Relaxed surfaces of Y3Fe5O12 (Ia-3d)

Miller indices refer to the conventional cell with roughly a = 12.4 Å. A slab's termination, or an adsorbate's site, needn't be the most stable one. Unless it was free, the lattice is the bulk crystal's, which may come from another functional.

A (110) slab (20 Fe, 48 O and 12 Y atoms, net moment 24 μB), relaxed in r2SCAN with the first 36 atoms held:
80
Lattice="10.6983 0 0 -3.5661 10.0864 0 0 0 25.5004" pbc="T T F"
O 0.919 2.72 9.692
O 0.864 7.366 9.692
O 6.657 3.714 9.948
O 5.824 6.372 9.948
Fe 4.458 0.63 10.409
O 3.454 2.196 10.424
Y 4.458 4.413 10.409
Y 8.024 5.674 10.409
O -1.671 7.89 10.424
Fe -2.675 9.456 10.409
O 8.804 1.752 10.681
O 3.678 8.334 10.681
O 6.268 0.856 10.768
O 6.213 9.231 10.768
O 2.258 4.462 11.244
O -0.475 5.624 11.244
Fe 1.783 2.522 11.501
Fe 7.132 2.522 11.501
Fe 0 7.565 11.501
Fe 5.349 7.565 11.501
O 1.308 0.581 11.757
O 0.475 9.505 11.757
O 7.996 4.187 12.233
O 4.485 5.899 12.233
O 5.461 3.291 12.32
O 7.02 6.795 12.32
Y 9.807 0.63 12.592
O 0.112 2.847 12.577
Fe -0.892 4.413 12.592
Fe 2.675 5.674 12.592
O 1.671 7.24 12.577
Y 2.675 9.456 12.592
O 7.607 1.329 13.053
O 4.874 8.757 13.053
O 2.647 2.323 13.309
O -0.864 7.763 13.309
O -0.083 9.624 6.567
Fe 5 0.009 7.394
O 2.266 3.652 7.539
Fe 3.758 4.628 7.548
O 5.643 4.651 7.487
O 0.515 6.524 7.664
O 5.251 1.835 7.763
O 8.218 1.901 8.136
Fe 6.191 6.316 8.116
O 7.883 6.77 8.116
Y -0.947 8.17 8.12
O 2.945 9.111 8.072
Fe 6.629 2.974 8.164
Y 2.434 1.634 8.346
O -2.444 9.993 8.638
O 3.271 5.875 8.91
O 0.283 9.925 8.941
O -1.274 4.41 9.091
Fe 2.654 7.635 9.205
Fe 9.674 2.639 9.265
Y 0.919 5.006 9.265
Y 7.985 0.065 9.467
Y 6.202 5.108 13.534
Fe 7.891 7.682 13.736
Y -0.865 10.049 13.735
Fe 4.437 2.592 13.796
O -3.058 9.453 13.91
O 5.054 0.831 14.09
O 2.066 4.884 14.061
O -0.661 4.951 14.363
Y 0.651 6.678 14.654
Fe 4.846 8.016 14.837
Fe 7.974 1.272 14.885
O 9.665 1.728 14.887
Y 0.836 3.127 14.882
O 4.729 4.067 14.929
O 6.435 6.944 14.866
O 3.469 6.877 15.24
O 2.297 1.48 15.336
O 0.483 8.696 15.463
Fe 1.975 9.672 15.453
O 3.86 9.694 15.513
Fe 3.218 5.052 15.607
O 1.702 4.578 16.434

A (110) slab with O added as an adsorbate (20 Fe, 49 O and 12 Y atoms, net moment 22 μB), relaxed in r2SCAN with the first 22 atoms held:
81
Lattice="10.6983 0 0 -3.5661 10.0864 0 0 0 25.5004" pbc="T T F"
O -0.083 9.624 6.567
Fe 5 0.009 7.394
O 2.266 3.652 7.538
Fe 3.758 4.628 7.547
O 5.643 4.651 7.487
O 0.515 6.524 7.664
O 5.251 1.835 7.763
O 8.218 1.901 8.135
Fe 6.191 6.316 8.115
O 7.883 6.77 8.116
Y -0.947 8.17 8.12
O 2.945 9.111 8.072
Fe 6.629 2.974 8.164
Y 2.434 1.634 8.346
O -2.444 9.993 8.638
O 3.271 5.875 8.91
O 0.283 9.925 8.941
O -1.274 4.41 9.091
Fe 2.654 7.635 9.205
Fe 9.674 2.639 9.264
Y 0.919 5.006 9.265
Y 7.985 0.065 9.466
O 0.79 2.647 9.65
O 0.925 7.259 9.819
O 5.886 6.298 9.937
O 6.607 3.557 9.989
O 3.511 2.33 10.074
Fe -2.733 9.401 10.334
Y 4.529 4.357 10.448
Y 8.128 5.736 10.406
O -1.626 7.868 10.42
Fe 4.363 0.7 10.538
O 3.657 8.259 10.654
O 6.129 9.222 10.666
O 6.251 0.798 10.803
O 8.842 1.82 10.799
O 2.274 4.47 11.087
Fe 1.765 2.523 11.364
O -0.482 5.65 11.432
Fe 0.03 7.516 11.495
Fe 5.404 7.561 11.452
O 1.291 0.626 11.568
Fe 7.119 2.473 11.633
O 0.483 9.381 11.761
O 4.521 5.874 12.192
O 7.125 6.848 12.276
O 7.979 4.147 12.374
O 3.317 1.883 12.464
O 5.373 3.291 12.501
Fe 2.666 5.66 12.471
Y 2.74 9.345 12.541
Y 9.86 0.788 12.702
O 0.305 2.854 12.671
Fe -0.865 4.375 12.722
O 1.63 7.174 12.793
O 4.873 8.594 13.039
O 7.553 1.193 13.139
Y 2.708 0.02 13.541
Y 6.228 5.094 13.539
Fe 3.989 2.832 13.793
O 2.511 4.367 13.804
O -0.959 7.806 13.825
Fe 7.841 7.759 13.816
O -3.037 9.588 13.875
O 1.369 9.998 14.191
O -0.397 4.987 14.38
Fe 4.836 7.906 14.792
O 9.633 1.838 14.866
O 2.774 1.968 14.867
Y 0.831 6.816 14.923
O 6.463 6.912 14.891
Fe 7.9 1.257 15.032
Y 0.787 3.195 14.961
O 4.8 4.01 14.975
O 3.414 6.737 14.991
Fe 3.284 4.996 15.512
O 4.034 9.435 15.521
Fe 2.18 9.895 15.768
O 6.321 1.47 15.982
O 1.612 4.905 16.201
O 1.341 8.506 16.316

A (110) slab with O added as an adsorbate (20 Fe, 49 O and 12 Y atoms, net moment 22 μB), relaxed in r2SCAN with the first 22 atoms held:
81
Lattice="10.6983 0 0 -3.5661 10.0864 0 0 0 25.5004" pbc="T T F"
O -0.083 9.624 6.567
Fe 5 0.009 7.394
O 2.266 3.652 7.538
Fe 3.758 4.628 7.547
O 5.643 4.651 7.487
O 0.515 6.524 7.664
O 5.251 1.835 7.763
O 8.218 1.901 8.135
Fe 6.191 6.316 8.115
O 7.883 6.77 8.116
Y -0.947 8.17 8.12
O 2.945 9.111 8.072
Fe 6.629 2.974 8.164
Y 2.434 1.634 8.346
O -2.444 9.993 8.638
O 3.271 5.875 8.91
O 0.283 9.925 8.941
O -1.274 4.41 9.091
Fe 2.654 7.635 9.205
Fe 9.674 2.639 9.264
Y 0.919 5.006 9.265
Y 7.985 0.065 9.466
O 0.804 2.643 9.635
O 0.925 7.279 9.848
O 6.636 3.6 9.943
O 5.856 6.321 9.922
O 3.462 2.226 10.318
Fe -2.727 9.411 10.338
Y 4.529 4.338 10.429
Y 8.123 5.733 10.371
O -1.634 7.875 10.395
Fe 4.412 0.628 10.501
O 3.648 8.284 10.664
O 6.131 9.241 10.724
O 6.282 0.799 10.784
O 8.853 1.813 10.765
O 2.288 4.445 11.076
O -0.468 5.639 11.408
Fe 5.353 7.573 11.45
Fe 1.755 2.513 11.463
O 1.341 0.627 11.553
Fe 7.179 2.496 11.597
Fe -0.057 7.537 11.557
O 0.48 9.475 11.856
O 4.497 5.846 12.167
O 7.037 6.862 12.225
O 5.42 3.23 12.321
O 7.919 4.215 12.33
Fe 2.617 5.765 12.339
O 0.171 2.905 12.547
Y 9.945 0.793 12.637
Y 2.752 9.443 12.564
Fe -0.945 4.405 12.712
O 1.655 7.315 12.734
O 7.674 1.238 13.089
O 4.758 8.546 13.1
O 2.621 2.154 13.359
O -1.044 7.612 13.409
Y 6.158 5.133 13.502
Fe 4.406 2.562 13.744
Fe 7.774 7.727 13.735
Y -0.759 9.904 13.707
O 2.208 4.865 13.859
O -2.963 9.542 13.866
O 5.035 0.807 14.01
O -0.531 4.865 14.442
Y 0.806 6.591 14.733
O 9.851 1.742 14.822
Y 0.868 3.149 14.807
O 6.355 6.966 14.849
Fe 8.189 1.042 14.929
O 4.746 4.017 14.898
Fe 4.714 8.008 14.887
O 3.36 6.853 15.313
O 0.619 8.69 15.315
Fe 3.259 5.017 15.482
O 3.609 9.66 15.527
Fe 1.764 10.04 15.664
O 2.907 1.151 15.852
O 1.674 4.644 16.27
O 4.008 1.145 16.588

A (110) slab with O2H added as an adsorbate (20 Fe, 1 H, 50 O and 12 Y atoms, net moment 23 μB), relaxed in r2SCAN with the first 22 atoms held:
83
Lattice="10.6983 0 0 -3.5661 10.0864 0 0 0 25.5004" pbc="T T F"
O -0.083 9.624 6.567
Fe 5 0.009 7.394
O 2.266 3.652 7.538
Fe 3.758 4.628 7.547
O 5.643 4.651 7.487
O 0.515 6.524 7.664
O 5.251 1.835 7.763
O 8.218 1.901 8.135
Fe 6.191 6.316 8.115
O 7.883 6.77 8.116
Y -0.947 8.17 8.12
O 2.945 9.111 8.072
Fe 6.629 2.974 8.164
Y 2.434 1.634 8.346
O -2.444 9.993 8.638
O 3.271 5.875 8.91
O 0.283 9.925 8.941
O -1.274 4.41 9.091
Fe 2.654 7.635 9.205
Fe 9.674 2.639 9.264
Y 0.919 5.006 9.265
Y 7.985 0.065 9.466
O 0.801 2.659 9.625
O 5.863 6.291 9.925
O 0.933 7.277 9.866
O 6.62 3.574 9.96
O 3.474 2.231 10.26
Fe -2.745 9.382 10.317
Y 8.143 5.743 10.378
O -1.617 7.869 10.403
Fe 4.403 0.62 10.52
Y 4.518 4.323 10.455
O 3.643 8.277 10.669
O 6.115 9.212 10.664
O 6.281 0.794 10.812
O 8.851 1.811 10.776
O 2.278 4.449 11.075
Fe 1.751 2.5 11.399
O -0.456 5.638 11.427
Fe 5.363 7.562 11.421
O 1.237 0.646 11.481
Fe 7.148 2.518 11.589
Fe -0.044 7.541 11.589
O 0.493 9.466 11.882
O 4.498 5.852 12.179
O 7.065 6.859 12.208
O 7.947 4.204 12.345
O 5.423 3.222 12.401
Fe 2.619 5.717 12.39
Y 9.945 0.776 12.646
O 0.211 2.878 12.643
Y 2.776 9.417 12.57
Fe -0.908 4.4 12.736
O 1.689 7.29 12.794
O 2.812 2.081 12.922
O 7.679 1.29 13.115
O 4.852 8.595 13.054
O -0.996 7.644 13.445
Y 6.177 5.131 13.479
Fe 7.821 7.742 13.705
Y -0.706 9.938 13.801
Fe 4.388 2.504 13.885
O 2.295 4.739 13.888
O -2.936 9.562 13.857
O 5.128 0.76 14.056
O -0.511 4.917 14.454
Y 0.846 6.618 14.813
O 6.429 6.954 14.831
Fe 4.803 7.977 14.831
O 9.748 1.719 14.889
Y 0.864 3.154 14.901
Fe 8.003 1.313 14.96
O 4.898 3.996 15.038
O 2.725 1.817 15.053
O 3.445 6.816 15.241
O 3.823 9.623 15.379
Fe 3.308 4.989 15.512
O 0.656 8.739 15.459
Fe 1.968 9.981 15.696
H 5.987 3.006 15.881
O 6.634 2.295 16.189
O 1.672 4.779 16.285
O 5.737 1.372 16.883

A (110) slab with OH added as an adsorbate (20 Fe, 1 H, 49 O and 12 Y atoms, net moment 25 μB), relaxed in r2SCAN with the first 22 atoms held:
82
Lattice="10.6983 0 0 -3.5661 10.0864 0 0 0 25.5004" pbc="T T F"
O -0.083 9.624 6.567
Fe 5 0.009 7.394
O 2.266 3.652 7.538
Fe 3.758 4.628 7.547
O 5.643 4.651 7.487
O 0.515 6.524 7.664
O 5.251 1.835 7.763
O 8.218 1.901 8.135
Fe 6.191 6.316 8.115
O 7.883 6.77 8.116
Y -0.947 8.17 8.12
O 2.945 9.111 8.072
Fe 6.629 2.974 8.164
Y 2.434 1.634 8.346
O -2.444 9.993 8.638
O 3.271 5.875 8.91
O 0.283 9.925 8.941
O -1.274 4.41 9.091
Fe 2.654 7.635 9.205
Fe 9.674 2.639 9.264
Y 0.919 5.006 9.265
Y 7.985 0.065 9.466
O 0.804 2.669 9.629
O 5.859 6.301 9.924
O 0.929 7.284 9.856
O 6.619 3.578 9.958
O 3.478 2.238 10.26
Fe -2.74 9.372 10.312
Y 8.137 5.74 10.374
O -1.616 7.864 10.395
Fe 4.392 0.62 10.528
Y 4.522 4.328 10.461
O 3.654 8.277 10.665
O 6.119 9.228 10.7
O 6.274 0.793 10.796
O 8.847 1.813 10.771
O 2.286 4.454 11.121
O 1.259 0.652 11.449
Fe 1.78 2.498 11.405
O -0.465 5.627 11.409
Fe 5.364 7.562 11.443
Fe 7.13 2.514 11.585
Fe -0.05 7.53 11.589
O 0.5 9.478 11.913
O 4.509 5.852 12.178
O 7.06 6.862 12.205
O 7.944 4.188 12.333
O 5.441 3.197 12.401
Fe 2.66 5.682 12.466
Y 2.756 9.38 12.529
Y 9.975 0.765 12.586
O 0.222 2.868 12.637
Fe -0.916 4.383 12.708
O 1.668 7.24 12.738
O 2.823 2.076 12.948
O 7.704 1.227 13.101
O 4.823 8.582 13.095
O -1.015 7.634 13.407
Y 6.179 5.126 13.5
Fe 7.811 7.751 13.697
O -2.927 9.575 13.842
Fe 4.389 2.528 13.933
Y -0.69 9.939 13.857
O 2.312 4.718 13.996
O 5.195 0.814 14.165
O -0.538 4.895 14.428
Y 0.804 6.622 14.776
O 6.432 6.955 14.829
Fe 8.079 1.18 14.908
O 9.763 1.724 14.895
Y 0.858 3.151 14.868
O 4.749 4.14 14.891
Fe 4.788 7.942 14.868
O 2.701 1.829 15.083
O 3.346 6.86 15.169
O 0.542 8.706 15.439
Fe 2.097 9.639 15.478
Fe 3.255 4.985 15.639
O 3.973 9.638 15.628
O 1.577 4.895 16.274
O 3.97 4.923 17.271
H 3.238 5.032 17.892

A (110) slab with O added as an adsorbate (20 Fe, 49 O and 12 Y atoms, net moment 25.7 μB), relaxed in r2SCAN with the first 22 atoms held:
81
Lattice="10.6983 0 0 -3.5661 10.0864 0 0 0 25.5004" pbc="T T F"
O -0.083 9.624 6.567
Fe 5 0.009 7.394
O 2.266 3.652 7.538
Fe 3.758 4.628 7.547
O 5.643 4.651 7.487
O 0.515 6.524 7.664
O 5.251 1.835 7.763
O 8.218 1.901 8.135
Fe 6.191 6.316 8.115
O 7.883 6.77 8.116
Y -0.947 8.17 8.12
O 2.945 9.111 8.072
Fe 6.629 2.974 8.164
Y 2.434 1.634 8.346
O -2.444 9.993 8.638
O 3.271 5.875 8.91
O 0.283 9.925 8.941
O -1.274 4.41 9.091
Fe 2.654 7.635 9.205
Fe 9.674 2.639 9.264
Y 0.919 5.006 9.265
Y 7.985 0.065 9.466
O 0.808 2.671 9.618
O 5.859 6.301 9.922
O 0.927 7.284 9.852
O 6.626 3.581 9.956
O 3.48 2.242 10.263
Fe -2.738 9.376 10.314
Y 8.138 5.736 10.384
O -1.619 7.865 10.395
Fe 4.394 0.623 10.525
Y 4.536 4.32 10.494
O 3.659 8.276 10.659
O 6.122 9.23 10.71
O 6.276 0.794 10.794
O 8.844 1.812 10.765
O 2.29 4.454 11.102
O 1.273 0.667 11.434
Fe 1.782 2.513 11.403
O -0.472 5.633 11.421
Fe 5.364 7.559 11.451
Fe 7.135 2.514 11.596
Fe -0.051 7.537 11.593
O 0.482 9.495 11.911
O 4.513 5.851 12.184
O 7.056 6.854 12.209
O 7.938 4.188 12.349
O 5.432 3.189 12.395
Fe 2.648 5.707 12.439
Y 2.749 9.393 12.53
Y 9.992 0.789 12.573
O 0.211 2.893 12.587
Fe -0.924 4.397 12.735
O 1.661 7.274 12.715
O 2.743 2.132 13.01
O 7.72 1.236 13.105
O 4.798 8.56 13.102
O -1.015 7.621 13.417
Y 6.16 5.106 13.521
Fe 7.811 7.743 13.693
O -2.923 9.565 13.814
Y -0.682 9.928 13.87
Fe 4.375 2.523 13.955
O 2.302 4.811 13.98
O 5.2 0.798 14.142
O -0.513 4.866 14.458
O 9.829 1.721 14.842
Y 0.993 3.154 14.79
Y 0.819 6.606 14.76
O 6.406 6.966 14.829
Fe 8.14 1.205 14.907
O 4.735 4.113 14.892
Fe 4.789 7.96 14.879
O 2.753 1.768 15.137
O 3.261 6.922 15.203
O 0.567 8.705 15.421
Fe 2.116 9.636 15.465
O 3.995 9.664 15.614
Fe 3.341 5.161 15.758
O 1.69 4.869 16.28
O 4.202 5.355 17.084

A (110) slab with O added as an adsorbate (20 Fe, 49 O and 12 Y atoms, net moment 25.9 μB), relaxed in r2SCAN with the first 22 atoms held:
81
Lattice="10.6983 0 0 -3.5661 10.0864 0 0 0 25.5004" pbc="T T F"
O -0.083 9.624 6.567
Fe 5 0.009 7.394
O 2.266 3.652 7.538
Fe 3.758 4.628 7.547
O 5.643 4.651 7.487
O 0.515 6.524 7.664
O 5.251 1.835 7.763
O 8.218 1.901 8.135
Fe 6.191 6.316 8.115
O 7.883 6.77 8.116
Y -0.947 8.17 8.12
O 2.945 9.111 8.072
Fe 6.629 2.974 8.164
Y 2.434 1.634 8.346
O -2.444 9.993 8.638
O 3.271 5.875 8.91
O 0.283 9.925 8.941
O -1.274 4.41 9.091
Fe 2.654 7.635 9.205
Fe 9.674 2.639 9.264
Y 0.919 5.006 9.265
Y 7.985 0.065 9.466
O 0.807 2.669 9.619
O 5.86 6.303 9.922
O 0.927 7.283 9.854
O 6.625 3.581 9.96
O 3.478 2.239 10.269
Fe -2.737 9.376 10.314
Y 8.136 5.735 10.383
O -1.619 7.865 10.397
Fe 4.393 0.621 10.525
Y 4.529 4.324 10.477
O 3.659 8.277 10.659
O 6.123 9.23 10.709
O 6.275 0.796 10.794
O 8.842 1.812 10.764
O 2.289 4.451 11.102
O 1.274 0.667 11.434
Fe 1.779 2.511 11.398
O -0.476 5.632 11.427
Fe 5.364 7.559 11.447
Fe 7.133 2.515 11.596
Fe -0.051 7.535 11.589
O 0.479 9.495 11.912
O 4.511 5.852 12.176
O 7.054 6.852 12.21
O 5.424 3.186 12.398
O 7.934 4.186 12.358
Fe 2.648 5.709 12.432
Y 2.749 9.394 12.527
Y 9.991 0.786 12.57
O 0.207 2.896 12.579
Fe -0.927 4.399 12.745
O 1.661 7.277 12.712
O 2.722 2.134 13.026
O 7.722 1.238 13.107
O 4.8 8.564 13.101
O -1.012 7.616 13.425
Y 6.153 5.106 13.515
Fe 7.811 7.74 13.694
O -2.923 9.561 13.814
Fe 4.374 2.517 13.948
Y -0.682 9.922 13.875
O 2.303 4.822 13.979
O 5.199 0.796 14.133
O -0.494 4.856 14.468
Y 0.822 6.608 14.75
O 9.841 1.719 14.834
Y 1.02 3.139 14.759
O 6.402 6.963 14.827
Fe 8.15 1.206 14.906
O 4.73 4.104 14.894
Fe 4.79 7.966 14.879
O 2.765 1.759 15.154
O 3.256 6.934 15.2
O 0.572 8.702 15.42
Fe 2.121 9.641 15.463
O 4.002 9.669 15.618
Fe 3.361 5.175 15.761
O 1.737 4.859 16.287
O 4.261 5.403 17.053

A (110) slab with O2H added as an adsorbate (20 Fe, 1 H, 50 O and 12 Y atoms, net moment 25 μB), relaxed in r2SCAN with the first 22 atoms held:
83
Lattice="10.6983 0 0 -3.5661 10.0864 0 0 0 25.5004" pbc="T T F"
O -0.083 9.624 6.567
Fe 5 0.009 7.394
O 2.266 3.652 7.538
Fe 3.758 4.628 7.547
O 5.643 4.651 7.487
O 0.515 6.524 7.664
O 5.251 1.835 7.763
O 8.218 1.901 8.135
Fe 6.191 6.316 8.115
O 7.883 6.77 8.116
Y -0.947 8.17 8.12
O 2.945 9.111 8.072
Fe 6.629 2.974 8.164
Y 2.434 1.634 8.346
O -2.444 9.993 8.638
O 3.271 5.875 8.91
O 0.283 9.925 8.941
O -1.274 4.41 9.091
Fe 2.654 7.635 9.205
Fe 9.674 2.639 9.264
Y 0.919 5.006 9.265
Y 7.985 0.065 9.466
O 0.804 2.668 9.627
O 5.86 6.301 9.924
O 0.93 7.282 9.86
O 6.622 3.58 9.958
O 3.477 2.238 10.262
Fe -2.739 9.373 10.312
Y 8.136 5.737 10.377
O -1.618 7.863 10.397
Fe 4.391 0.62 10.527
Y 4.523 4.326 10.464
O 3.654 8.276 10.665
O 6.12 9.227 10.698
O 6.273 0.794 10.796
O 8.845 1.812 10.77
O 2.285 4.453 11.114
O 1.26 0.653 11.448
Fe 1.777 2.501 11.405
O -0.466 5.628 11.415
Fe 5.364 7.56 11.44
Fe 7.131 2.516 11.587
Fe -0.05 7.532 11.591
O 0.495 9.479 11.911
O 4.508 5.853 12.181
O 7.056 6.858 12.21
O 7.938 4.189 12.34
O 5.439 3.196 12.399
Fe 2.652 5.694 12.448
Y 2.753 9.386 12.53
Y 9.977 0.768 12.585
O 0.218 2.872 12.628
Fe -0.921 4.383 12.715
O 1.671 7.254 12.751
O 2.804 2.087 12.961
O 7.705 1.234 13.104
O 4.823 8.587 13.088
O -1.012 7.628 13.413
Y 6.169 5.122 13.512
Fe 7.815 7.748 13.694
O -2.925 9.571 13.838
Fe 4.388 2.519 13.932
Y -0.687 9.933 13.861
O 2.3 4.757 13.986
O 5.194 0.802 14.156
O -0.544 4.887 14.437
Y 0.795 6.608 14.779
O 6.44 6.964 14.842
Fe 8.088 1.194 14.91
O 9.777 1.72 14.886
Y 0.884 3.147 14.86
O 4.739 4.117 14.894
Fe 4.806 7.967 14.86
O 2.71 1.808 15.094
O 3.399 6.863 15.23
O 0.55 8.697 15.439
Fe 2.102 9.637 15.478
Fe 3.26 5.011 15.644
O 3.981 9.65 15.63
O 1.588 4.854 16.271
O 3.881 4.94 17.355
O 5.268 5.209 17.38
H 5.282 6.147 17.626

A (110) slab with O2H added as an adsorbate (20 Fe, 1 H, 50 O and 12 Y atoms, net moment 25 μB), relaxed in r2SCAN with the first 22 atoms held:
83
Lattice="10.6983 0 0 -3.5661 10.0864 0 0 0 25.5004" pbc="T T F"
O -0.083 9.624 6.567
Fe 5 0.009 7.394
O 2.266 3.652 7.538
Fe 3.758 4.628 7.547
O 5.643 4.651 7.487
O 0.515 6.524 7.664
O 5.251 1.835 7.763
O 8.218 1.901 8.135
Fe 6.191 6.316 8.115
O 7.883 6.77 8.116
Y -0.947 8.17 8.12
O 2.945 9.111 8.072
Fe 6.629 2.974 8.164
Y 2.434 1.634 8.346
O -2.444 9.993 8.638
O 3.271 5.875 8.91
O 0.283 9.925 8.941
O -1.274 4.41 9.091
Fe 2.654 7.635 9.205
Fe 9.674 2.639 9.264
Y 0.919 5.006 9.265
Y 7.985 0.065 9.466
O 0.803 2.666 9.628
O 5.866 6.302 9.926
O 0.927 7.282 9.854
O 6.622 3.58 9.957
O 3.474 2.237 10.26
Fe -2.738 9.374 10.313
Y 8.14 5.735 10.379
O -1.62 7.861 10.398
Fe 4.39 0.621 10.527
Y 4.518 4.326 10.456
O 3.651 8.277 10.666
O 6.121 9.221 10.681
O 6.273 0.794 10.799
O 8.848 1.809 10.772
O 2.284 4.454 11.113
Fe 1.771 2.501 11.409
O -0.466 5.625 11.416
Fe 5.366 7.565 11.432
O 1.251 0.648 11.461
Fe 7.135 2.515 11.584
Fe -0.053 7.529 11.591
O 0.492 9.478 11.908
O 4.505 5.86 12.168
O 7.052 6.863 12.229
O 7.946 4.192 12.335
O 5.438 3.201 12.389
Fe 2.651 5.693 12.452
Y 2.749 9.387 12.531
Y 9.971 0.763 12.596
O 0.221 2.872 12.641
Fe -0.913 4.386 12.725
O 1.657 7.25 12.731
O 2.817 2.075 12.944
O 7.702 1.253 13.11
O 4.846 8.623 13.072
O -1.024 7.629 13.415
Y 6.167 5.117 13.481
Fe 7.807 7.738 13.724
Fe 4.387 2.518 13.92
O -2.939 9.56 13.858
Y -0.698 9.934 13.853
O 2.301 4.733 13.979
O 5.192 0.807 14.145
O -0.528 4.898 14.445
Y 0.817 6.624 14.785
Fe 4.783 7.995 14.838
Fe 8.084 1.218 14.916
O 9.776 1.732 14.893
Y 0.884 3.164 14.886
O 4.746 4.122 14.879
O 6.403 6.939 14.88
O 2.706 1.814 15.078
O 3.35 6.899 15.101
O 0.543 8.71 15.43
Fe 2.094 9.65 15.477
Fe 3.289 5.032 15.612
O 3.972 9.668 15.619
O 1.644 4.881 16.286
H 5.726 6 16.674
O 4.081 5.223 17.241
O 5.484 5.24 17.241

A (110) slab (20 Fe, 48 O and 12 Y atoms, net moment 24 μB), relaxed in r2SCAN with the first 22 atoms held:
80
Lattice="10.6983 0 0 -3.5661 10.0864 0 0 0 25.5004" pbc="T T F"
O -0.083 9.624 6.567
Fe 5 0.009 7.394
O 2.266 3.652 7.538
Fe 3.758 4.628 7.547
O 5.643 4.651 7.487
O 0.515 6.524 7.664
O 5.251 1.835 7.763
O 8.218 1.901 8.135
Fe 6.191 6.316 8.115
O 7.883 6.77 8.116
Y -0.947 8.17 8.12
O 2.945 9.111 8.072
Fe 6.629 2.974 8.164
Y 2.434 1.634 8.346
O -2.444 9.993 8.638
O 3.271 5.875 8.91
O 0.283 9.925 8.941
O -1.274 4.41 9.091
Fe 2.654 7.635 9.205
Fe 9.674 2.639 9.264
Y 0.919 5.006 9.265
Y 7.985 0.065 9.466
O 0.802 2.662 9.625
O 5.861 6.298 9.926
O 0.931 7.283 9.863
O 6.621 3.575 9.96
O 3.481 2.238 10.261
Fe -2.74 9.379 10.314
Y 8.139 5.737 10.379
O -1.62 7.866 10.398
Fe 4.395 0.624 10.524
Y 4.525 4.323 10.467
O 3.654 8.273 10.668
O 6.12 9.227 10.705
O 6.277 0.795 10.797
O 8.847 1.812 10.771
O 2.284 4.449 11.072
Fe 1.781 2.505 11.411
O -0.461 5.633 11.425
Fe 5.362 7.557 11.447
O 1.267 0.654 11.457
Fe 7.136 2.515 11.587
Fe -0.055 7.545 11.589
O 0.487 9.493 11.91
O 4.496 5.845 12.188
O 7.054 6.854 12.214
O 7.942 4.192 12.333
O 5.444 3.197 12.416
Fe 2.613 5.733 12.371
Y 2.754 9.392 12.534
Y 9.983 0.776 12.589
O 0.22 2.873 12.628
Fe -0.917 4.382 12.721
O 1.661 7.293 12.751
O 2.828 2.102 12.961
O 7.711 1.237 13.107
O 4.819 8.578 13.1
O -1.015 7.629 13.415
Y 6.172 5.114 13.504
Fe 7.814 7.745 13.698
O -2.929 9.568 13.844
O 2.219 4.807 13.881
Y -0.688 9.939 13.858
Fe 4.413 2.508 13.956
O 5.203 0.788 14.166
O -0.576 4.883 14.453
Y 0.765 6.598 14.768
O 6.445 6.95 14.845
Fe 8.092 1.199 14.913
O 9.78 1.724 14.896
Y 0.888 3.162 14.883
Fe 4.828 7.98 14.879
O 4.798 4.08 14.975
O 2.718 1.813 15.088
O 3.42 6.879 15.287
O 0.549 8.688 15.44
Fe 3.265 5.049 15.497
Fe 2.106 9.617 15.489
O 3.987 9.657 15.638
O 1.636 4.782 16.278
